Relaxed surfaces of ZrGeO4 (I41/amd)

Miller indices refer to the conventional cell with roughly a = 6.7 Å, c = 6.3 Å. A slab's termination, or an adsorbate's site, needn't be the most stable one. Unless it was free, the lattice is the bulk crystal's, which may come from another functional.

A (101) slab (6 Ge, 24 O and 6 Zr atoms), relaxed in r2SCAN:
36
Lattice="5.6899 0 0 -1.7305 5.4203 0 0 0 27.6066" pbc="T T F"
O 2.915 2.398 7.657
O -1.149 4.624 7.657
Zr 1.558 0.94 7.897
O 1.495 5.142 8.104
Ge 4.248 3.131 8.481
O 0 2.078 8.617
Ge 1.491 5.145 9.807
O 1.777 0.78 9.946
O 4.165 3.192 10.275
O 4.583 0.302 10.709
O 1.356 3.672 10.709
Zr 0.257 1.89 10.968
Zr 3.161 3.925 12.074
O 0.605 0.074 12.401
O 2.093 2.111 12.401
O -0.765 2.637 12.619
Ge 2.044 0.585 13.229
O 1.718 4.979 13.239
Ge -0.812 2.671 14.377
O 3.473 3.697 14.367
O 1.997 0.62 14.987
O 4.829 1.146 15.206
O 0.627 3.182 15.206
Zr 2.03 4.751 15.533
Zr 0.975 1.366 16.639
O 2.339 2.954 16.898
O 3.836 5.004 16.898
O 2.757 0.065 17.331
O -0.545 2.476 17.661
Ge 3.7 3.531 17.8
O 1.232 1.178 18.99
Ge 2.674 0.125 19.126
O 3.696 3.535 19.502
Zr -0.326 2.317 19.71
O 4.007 0.858 19.949
O 0.65 4.052 19.949

A (110) slab (6 Ge, 24 O and 6 Zr atoms), relaxed in r2SCAN:
36
Lattice="5.6899 0 0 -2.2289 5.2351 0 0 0 28.6452" pbc="T T F"
O 0.866 0.248 7.425
O 3.709 2.369 7.425
Ge -1.672 3.926 8.22
Zr 2.288 1.309 8.498
O 2.585 3.558 9.241
O -0.239 4.295 9.241
O 3.711 0.798 9.892
O 0.865 1.819 9.892
Zr 1.173 3.926 10.748
Ge -0.557 1.309 10.782
O -0.632 2.794 11.669
O 2.978 5.058 11.669
O 2.221 2.799 12.231
O 0.126 5.053 12.231
Ge 2.288 1.309 13.133
Zr -1.672 3.926 13.137
O 0.885 0.795 14.03
O 3.691 1.823 14.03
O -0.23 3.413 14.615
O 2.576 4.44 14.615
Zr -0.557 1.309 15.508
Ge 1.173 3.926 15.512
O 3.335 0.182 16.414
O 1.24 2.436 16.414
O 0.483 0.177 16.976
O 4.092 2.441 16.976
Zr 2.288 1.309 17.897
Ge -1.672 3.926 17.863
O 2.596 3.416 18.753
O -0.25 4.437 18.753
O 3.7 0.941 19.404
O 0.876 1.677 19.404
Zr 1.173 3.926 20.147
Ge -0.557 1.309 20.425
O -0.248 2.866 21.22
O 2.595 4.987 21.22

A (112) slab (8 Ge, 32 O and 8 Zr atoms), relaxed in r2SCAN:
48
Lattice="5.6899 0 0 0 9.4928 0 0 0 25.8462" pbc="T T F"
O 3.886 0.195 7.841
O 1.041 9.298 7.841
O 1.839 2.322 8.413
O 4.684 7.171 8.413
Ge 2.393 0.662 8.636
Ge 5.238 8.831 8.636
Zr 0.411 3.29 9.407
Zr 3.256 6.202 9.407
O 4.721 2.049 9.633
O 1.877 7.443 9.633
O 2.124 4.53 10.156
O 4.969 4.963 10.156
O 2.713 0.418 10.373
O 5.558 9.075 10.373
O 0.762 2.677 11.341
O 3.607 6.815 11.341
Zr 4.757 1.161 11.514
Zr 1.912 8.332 11.514
Ge 2.175 3.666 11.699
Ge 5.02 5.826 11.699
O 3.582 2.788 12.09
O 0.737 6.705 12.09
O 0.759 0.183 12.653
O 3.604 9.31 12.653
O 2.204 4.564 13.193
O 5.049 4.929 13.193
O 5.07 1.959 13.756
O 2.225 7.534 13.756
Ge 0.787 1.08 14.147
Ge 3.632 8.413 14.147
Zr 3.896 3.585 14.332
Zr 1.051 5.908 14.332
O 2.2 2.069 14.505
O 5.045 7.424 14.505
O 0.249 4.329 15.473
O 3.094 5.164 15.473
O 0.839 0.217 15.69
O 3.684 9.276 15.69
O 3.931 2.697 16.213
O 1.086 6.796 16.213
Zr 2.551 1.456 16.44
Zr 5.396 8.037 16.44
Ge 0.569 4.085 17.21
Ge 3.414 5.408 17.21
O 1.124 2.424 17.434
O 3.969 7.069 17.434
O 4.767 4.552 18.005
O 1.922 4.941 18.005

A (213) slab (12 Ge, 48 O and 12 Zr atoms), relaxed in r2SCAN:
72
Lattice="5.6899 0 0 -1.7305 14.4778 0 0 0 25.3462" pbc="T T F"
O 0.435 11.119 7.198
O 3.37 10.803 7.681
O 2.221 3.227 8.041
Zr -0.8 9.628 8.008
O 5.064 0.768 8.055
O 5.095 3.91 8.186
Ge 1.769 11.062 8.272
O 4.284 7.863 8.559
O 1.322 9.262 8.725
Ge 0.669 0.067 8.839
Zr 3.889 2.529 8.788
O 2.31 0.448 9.15
O 2.275 5.953 9.241
Zr 1.057 4.269 9.32
O 1.944 12.129 9.654
Ge 3.734 6.677 9.779
O -1.054 13.078 9.79
O -0.609 10.136 10.018
O 0.001 2.623 10.26
O -0.551 5.739 10.258
O 2.823 3.23 10.463
Ge 0.903 9.226 10.462
O 4.152 0.629 10.981
Zr 3.709 11.514 10.95
Zr 0.91 13.772 11.039
O 2.323 9.954 11.135
O 3.669 7.388 11.451
Ge -0.168 1.511 11.556
O 0.808 7.962 11.601
O 1.196 4.851 11.705
O 1.253 0.553 11.853
Ge 2.591 3.9 12.026
O -0.12 12.146 11.974
O 2.652 12.712 12.164
Zr -0.27 6.269 12.341
O 4.159 10.196 12.646
O 3.995 4.69 12.701
Zr 2.734 8.617 13.005
O -0.188 2.175 13.182
Ge -0.126 10.987 13.321
O 2.584 2.741 13.372
O 1.211 14.334 13.494
O 1.269 10.035 13.642
O 1.656 6.925 13.745
Ge 2.632 13.375 13.79
O 4.485 7.498 13.895
O 0.141 4.933 14.211
Zr 1.554 1.115 14.307
Zr 4.445 3.372 14.396
O -1.688 14.258 14.365
Ge 1.562 5.661 14.885
O -0.359 11.657 14.883
O 3.015 9.148 15.088
O 2.463 12.264 15.086
O 3.073 4.75 15.329
O 3.518 1.809 15.556
Ge 4.42 8.21 15.568
O 0.52 2.758 15.692
Zr 1.407 10.618 16.027
O 0.189 8.934 16.105
O 0.154 14.438 16.197
Ge 3.525 0.342 16.507
O 1.142 5.625 16.622
Zr -1.425 12.357 16.559
O 3.87 7.023 16.787
Ge 0.695 3.825 17.074
O 3.059 10.977 17.16
Zr 3.265 5.259 17.338
O 0.243 11.659 17.305
O 3.09 14.118 17.291
O 4.784 4.084 17.665
O 2.029 3.768 18.148
